Relaxed structures from a DFT study of interstitial Ir in SiO2 (P3221)

They can include metastable forms and reference structures, such as a clean host or a free molecule. Learned potentials proposed many of the starting structures, and made any amorphous part.

A periodic cell (IrO96Si48, charge +2, net moment 1 μB), relaxed in r2SCAN:
145
Lattice="-12.2978 4.2601 0 -2.4596 -12.7802 0 7.3787 4.2601 10.8319" pbc="T T T"
Si -13.414 -6.252 0.003
Si -8.513 -6.248 0.002
Si -10.975 -2 0.028
Si -6.116 -10.504 0.128
Si -8.479 2.152 0.081
O -4.587 -10.281 0.584
O -11.966 -6.011 0.644
O -7.045 -6.018 0.625
O -2.147 -6.001 0.608
O -4.636 -1.705 0.628
O -11.959 2.555 0.554
O -9.513 -1.774 0.66
O -7.045 2.309 0.774
O -2.147 -11.055 1.11
O -2.186 -2.303 1.07
O -9.51 -6.753 1.173
O -4.599 -6.804 1.153
O -11.989 -2.468 1.194
O -7.056 -2.528 1.177
O -9.56 1.654 1.164
O -4.555 1.85 1.386
Si -3.599 -10.788 1.767
Si -10.966 -6.529 1.82
Si -6.059 -6.541 1.791
Si -1.173 -6.515 1.79
Si -8.514 -2.282 1.82
Si -3.637 -2.189 1.795
Si -11.015 1.987 1.768
Si -6.045 1.959 1.995
O -11.51 -7.918 2.43
O -6.632 -7.904 2.438
O -1.679 -7.92 2.398
O -4.119 -3.594 2.424
O 0.645 -3.629 2.351
O -1.683 0.596 2.356
O -9.036 -3.659 2.477
O -6.456 0.565 2.699
O -3.529 -9.691 2.943
O 1.371 -1.163 2.929
O -10.904 -5.43 3.004
O -5.956 -5.423 2.955
O -1.191 -5.397 2.96
O -8.443 -1.156 2.976
O -3.554 -1.116 2.995
O -6.068 3.151 3.083
Si -7.535 -8.488 3.644
Si -2.594 -8.539 3.578
Si -9.995 -4.256 3.627
Si -5.027 -4.271 3.579
Si -0.26 -4.223 3.552
Si -2.591 0.043 3.578
Si -9.995 4.242 3.588
Si -7.542 -0.057 3.725
O -3.535 -7.391 4.215
O -10.962 -3.106 4.223
O -1.159 -3.051 4.189
O 1.348 1.122 4.211
O -3.506 1.216 4.192
O -8.445 -7.321 4.297
O -6.015 -3.189 4.282
O -8.489 1.107 4.299
O -1.658 -9.147 4.745
O -4.078 -4.869 4.744
O 0.683 -4.837 4.712
O -1.633 -0.537 4.743
O -9.071 -4.824 4.846
O -9.073 3.628 4.764
O -4.106 3.709 4.8
O -6.777 -0.766 4.985
Si 1.227 -6.207 5.331
Si -3.551 -6.261 5.359
Si -1.147 -1.943 5.367
Si 1.303 2.237 5.378
Si -8.541 2.261 5.432
Si -3.571 2.301 5.385
Si -8.536 -6.219 5.454
Si -6.146 -2.149 5.489
O -9.577 -1.618 5.904
O -2.099 -6.038 6.01
O 0.316 -1.791 6.022
O 2.785 2.449 5.998
O -7.067 2.506 6.043
O -2.116 2.525 6.033
O -7.061 -5.969 6.126
O -4.766 -1.918 6.249
O -2.171 -2.417 6.521
O -4.581 1.758 6.524
O -4.548 -6.742 6.555
O 0.35 -6.714 6.593
O -7.262 -2.754 6.628
O 2.774 -2.485 6.619
O 0.328 1.753 6.572
O -7.048 6.096 6.666
Si -8.702 -2.061 7.138
Si -5.989 -6.552 7.194
Si -1.136 -6.516 7.213
Si 1.294 -2.264 7.221
Si -6.029 2.011 7.174
Si -1.135 2.003 7.205
Si 3.727 1.957 7.201
Si -3.567 -2.259 7.276
O -6.523 0.633 7.849
O -1.632 -7.908 7.857
O 2.868 -7.638 7.889
O 0.789 -3.655 7.873
O -1.68 0.632 7.856
O 3.243 0.579 7.858
O -4.055 4.912 7.915
O -3.89 -3.687 7.979
Ir -7.628 -4.222 8.246
O 3.814 -5.259 8.282
O -5.943 3.129 8.336
O -1.111 -5.396 8.376
O -5.868 -5.339 8.373
O -3.537 -1.129 8.416
O 1.327 -1.138 8.382
O -1.076 3.131 8.362
O 3.689 3.1 8.38
Si -0.164 -4.265 9.028
Si -2.591 0.023 9.042
Si 2.277 -0.008 9.025
Si -7.489 0.068 8.998
Si -5.02 4.234 9.031
Si -0.135 4.261 9.008
Si 2.051 -8.52 9.064
Si -4.819 -4.269 9.129
O 3.864 -3.078 9.645
O 1.369 1.171 9.643
O -1.066 5.425 9.638
O -5.897 -3.169 9.674
O -1.089 -3.117 9.675
O -3.545 1.148 9.689
O -5.995 5.362 9.656
O 5.871 3.625 9.846
O 1.207 -7.526 9.939
O -6.598 -0.673 10.12
O 0.749 -4.938 10.187
O -1.651 -0.6 10.198
O 3.201 -0.608 10.208
O -4.101 3.649 10.209
O 0.755 3.653 10.208
O -4.025 -4.92 10.334
Si 3.761 -1.984 10.83
Si 1.285 2.264 10.827
Si 6.27 2.251 10.767

A periodic cell (IrO96Si48, charge +1, net moment 2 μB), relaxed in r2SCAN:
145
Lattice="-12.2978 4.2601 0 -2.4596 -12.7802 0 7.3787 4.2601 10.8319" pbc="T T T"
Si -8.543 2.253 0.023
Si -6.128 -10.564 0.09
Si -6.054 -1.961 0.051
O -9.528 -1.845 0.531
O -11.921 -5.995 0.581
O -7.064 -5.971 0.581
O -2.159 -6.041 0.638
O -11.967 2.499 0.619
O -4.646 -10.329 0.678
O -4.602 -1.71 0.715
O -7.078 2.486 0.662
O -2.097 -10.883 1.109
O -4.629 -6.861 1.051
O -11.987 -2.505 1.149
O -9.497 -6.742 1.173
O -2.12 -2.511 1.168
O -7.067 -2.445 1.22
O -9.518 1.743 1.206
O -4.641 1.721 1.294
Si -6.064 -6.545 1.714
Si -3.541 -10.73 1.779
Si -10.973 -6.513 1.785
Si -1.147 -6.531 1.797
Si -8.581 -2.287 1.754
Si -3.557 -2.227 1.824
Si -10.993 2.002 1.81
Si -6.122 2.012 1.864
O -11.526 -7.895 2.414
O -6.671 -7.893 2.36
O -9.06 -3.664 2.433
O 0.779 -3.643 2.443
O -1.436 0.611 2.432
O -1.653 -7.914 2.452
O -4.09 -3.565 2.528
O -6.711 0.63 2.526
O -5.906 -5.45 2.888
O -8.666 -1.117 2.884
O -3.539 -9.645 2.973
O -10.937 -5.412 2.968
O -1.093 -5.407 2.956
O 1.358 -1.13 2.967
O -3.391 -1.043 2.951
O -6.058 3.141 3.015
Si -7.551 -8.472 3.579
Si -2.593 -8.506 3.623
Si -10.005 -4.262 3.605
Si -5.047 -4.299 3.596
Si -0.159 -4.266 3.6
Si -7.759 -0.023 3.599
Si -2.347 0.023 3.596
Si -9.996 4.281 3.591
O -3.538 -7.36 4.248
O -6.091 -3.232 4.22
O -10.938 -3.104 4.227
O -1.093 -3.111 4.231
O 1.374 1.167 4.242
O -3.261 1.252 4.248
O -8.468 -7.349 4.27
O -8.603 1.117 4.325
Ir -5.064 0.204 4.421
O -4.063 3.722 4.692
O -1.679 -9.125 4.802
O -9.076 -4.857 4.788
O -4.141 -4.875 4.798
O 0.755 -4.875 4.784
O -6.857 -0.813 4.764
O -1.524 -0.603 4.809
O -9.064 3.66 4.761
Si -3.61 -6.262 5.43
Si 1.28 -6.265 5.408
Si -8.544 -6.232 5.439
Si -6.21 -2.199 5.433
Si -1.124 -2.043 5.437
Si -8.56 2.297 5.445
Si 1.317 2.269 5.425
Si -3.496 2.422 5.423
O -7.049 2.511 5.982
O -7.077 -5.988 6.064
O -2.155 -6.02 6.074
O -4.771 -1.882 6.102
O 0.309 -1.874 6.133
O -9.56 -1.746 6.053
O 2.776 2.507 6.065
O -2.076 2.659 6.109
O -2.229 -2.501 6.513
O -4.553 1.874 6.531
O -4.62 -6.764 6.586
O 0.298 -6.787 6.578
O -7.191 -2.694 6.586
O 0.324 1.745 6.594
O -7.073 6.041 6.616
O 2.806 -2.424 6.676
Si -6.079 -6.515 7.222
Si -1.152 -6.531 7.233
Si -8.612 -2.288 7.243
Si -3.66 -2.315 7.217
Si -6.05 2.043 7.165
Si 3.752 1.99 7.245
Si 1.331 -2.278 7.315
Si -1.116 2.019 7.258
O -6.54 0.618 7.739
O -1.734 0.634 7.805
O -4.149 4.867 7.829
O -1.678 -7.909 7.884
O 3.092 -7.876 7.911
O -4.104 -3.708 7.882
O 3.217 0.596 7.857
O 0.884 -3.678 7.979
O -3.588 -1.151 8.328
O -6.015 -5.423 8.412
O -1.065 -5.406 8.388
O 3.889 -5.397 8.351
O 1.329 -1.123 8.445
O -6.024 3.127 8.353
O -1.03 3.071 8.474
O 3.78 3.069 8.45
Si -7.461 0.026 8.939
Si -5.071 -4.281 9.046
Si -2.654 -0.005 8.977
Si -5.079 4.266 9.005
Si 2.223 -8.542 9.091
Si -0.14 -4.284 9.078
Si 2.3 0.014 9.057
Si -0.127 4.265 9.072
O -5.985 -3.092 9.635
O 3.909 -3.077 9.566
O -3.621 1.123 9.603
O -6.006 5.415 9.649
O -1.093 -3.118 9.656
O 1.403 1.18 9.721
O -1.092 5.403 9.685
O 1.269 -7.437 9.772
O -6.493 -0.555 10.092
O -1.715 -0.618 10.141
O -4.159 -4.882 10.236
O 3.251 -0.611 10.206
O -4.15 3.633 10.164
O 5.686 3.647 10.215
O 0.713 -4.923 10.294
O 0.817 3.693 10.254
Si -1.157 -1.98 10.804
Si 3.784 -2.02 10.782
Si -6.003 -1.935 10.765
Si -3.641 2.232 10.778
Si 6.244 2.263 10.821

A periodic cell (IrO96Si48, net moment 1 μB), relaxed in r2SCAN:
145
Lattice="-12.2978 4.2601 0 -2.4596 -12.7802 0 7.3787 4.2601 10.8319" pbc="T T T"
Si -13.478 -6.257 0.015
Si -8.523 -6.256 0.009
Si -3.638 -6.254 0.008
Si -11.014 -2.014 0.034
Si -6.029 -2.044 0.006
Si -1.268 -2.107 0.168
O -2.142 -6.071 0.574
O -12.011 -5.981 0.622
O -9.549 -1.746 0.647
O -12.057 2.514 0.642
O -7.047 2.582 0.615
O -4.593 -10.249 0.672
O -7.074 -6.015 0.674
O -4.583 -1.915 0.699
O -7.083 -2.511 1.139
O -4.593 1.72 1.07
O -9.551 1.814 1.128
O -2.152 -11.024 1.195
O -9.551 -6.736 1.16
O -4.606 -6.701 1.224
O -11.999 -2.517 1.215
O -2.119 -2.773 1.377
Si -6.033 1.991 1.727
Si -3.617 -10.775 1.839
Si -11.009 -6.479 1.798
Si -6.083 -6.519 1.846
Si -1.186 -6.515 1.795
Si -8.53 -2.261 1.793
Si -11.013 2.033 1.782
Si -3.599 -2.366 1.9
O -6.657 0.611 2.268
O -11.536 -7.872 2.415
O -9.054 -3.647 2.424
O 0.752 -3.614 2.406
O -6.58 -7.93 2.451
O -1.713 -7.874 2.481
O -1.682 0.629 2.485
O -4.176 -3.703 2.583
O -1.195 -5.336 2.893
O -3.545 -9.665 3.011
O -10.951 -5.363 2.966
O -6.076 -5.435 3.047
O -8.448 -1.152 2.968
O -3.528 -1.171 2.992
O 1.363 -1.117 2.952
O -5.935 3.033 2.958
Si -0.255 -4.195 3.53
Si -7.504 0.035 3.513
Si -7.514 -8.567 3.605
Si -9.973 -4.246 3.61
Si -2.628 0.004 3.632
Si -9.992 4.284 3.593
Si -2.626 -8.51 3.652
Si -5.148 -4.297 3.712
O -8.503 -7.45 4.22
O -1.158 -3.033 4.187
O -8.422 1.173 4.191
O 1.387 1.173 4.246
O -3.584 -7.388 4.31
O -10.85 -3.075 4.28
O -6.071 -3.123 4.319
O -3.579 1.143 4.269
O -6.429 -0.509 4.587
O -9.008 -4.928 4.713
O 0.624 -4.84 4.7
O -9.044 3.657 4.74
O -1.674 -9.115 4.808
O -1.695 -0.564 4.825
O -4.137 3.643 4.808
O -4.253 -4.917 4.908
Si -6.054 -1.874 5.345
Si -8.543 -6.32 5.371
Si 1.28 -6.142 5.362
Si -1.163 -1.97 5.403
Si -8.522 2.27 5.375
Si -3.627 2.25 5.446
Si 1.317 2.273 5.43
Si -3.641 -6.288 5.489
O -9.591 -1.35 5.9
O -7.04 -6.141 5.987
O 0.309 -1.768 6.021
O -4.598 -1.712 6.023
O -7.071 2.511 6.038
O -2.179 -6.018 6.095
O -2.168 2.5 6.088
O 2.768 2.517 6.082
O 0.316 -6.673 6.545
O 2.767 -2.501 6.53
O -7.151 -2.144 6.482
O -2.149 -2.493 6.577
O 0.303 1.737 6.568
O -4.631 1.763 6.62
O -7.077 6.009 6.556
O -4.602 -6.817 6.694
Si -8.666 -2.014 7.049
Si -6.1 -6.596 7.221
Si -1.127 -6.506 7.227
Si 1.313 -2.27 7.187
Si -3.611 -2.223 7.19
Si -6.106 2.006 7.23
Si -1.142 1.993 7.231
Si 3.776 2.006 7.243
O 2.861 -7.68 7.324
O -4.172 -3.613 7.809
O 0.776 -3.646 7.83
O 3.251 0.593 7.833
O -1.619 -7.905 7.865
O -6.659 0.634 7.87
O -1.686 0.62 7.876
O -4.192 4.886 7.96
Ir -7.887 -4.322 8.135
O -6.042 -5.367 8.363
O -1.087 -5.399 8.404
O 3.684 -5.326 8.358
O 1.384 -1.162 8.361
O -3.553 -1.143 8.389
O -6.064 3.121 8.4
O -1.026 3.104 8.398
O 3.839 3.073 8.442
Si -0.124 -4.262 9.023
Si -5.006 -4.242 9.018
Si -7.615 0.007 9.017
Si -2.616 0.002 9.041
Si 2.316 -0.011 9.002
Si -0.067 4.233 9.038
Si -5.153 4.247 9.099
Si 2.423 -8.675 9.174
O 1.535 -7.368 9.608
O 1.371 1.125 9.645
O -5.99 -3.175 9.718
O -1.054 -3.119 9.685
O 3.756 -3.125 9.692
O -3.564 1.13 9.698
O -1.022 5.352 9.706
O -6.098 5.369 9.76
O -4.066 -4.913 10.107
O -6.669 -0.671 10.144
O 0.833 -4.887 10.16
O -1.668 -0.617 10.19
O 3.237 -0.612 10.188
O -4.199 3.619 10.237
O 0.888 3.622 10.189
O 5.263 3.467 10.649
Si 1.374 -6.281 10.775
Si -1.111 6.507 10.824
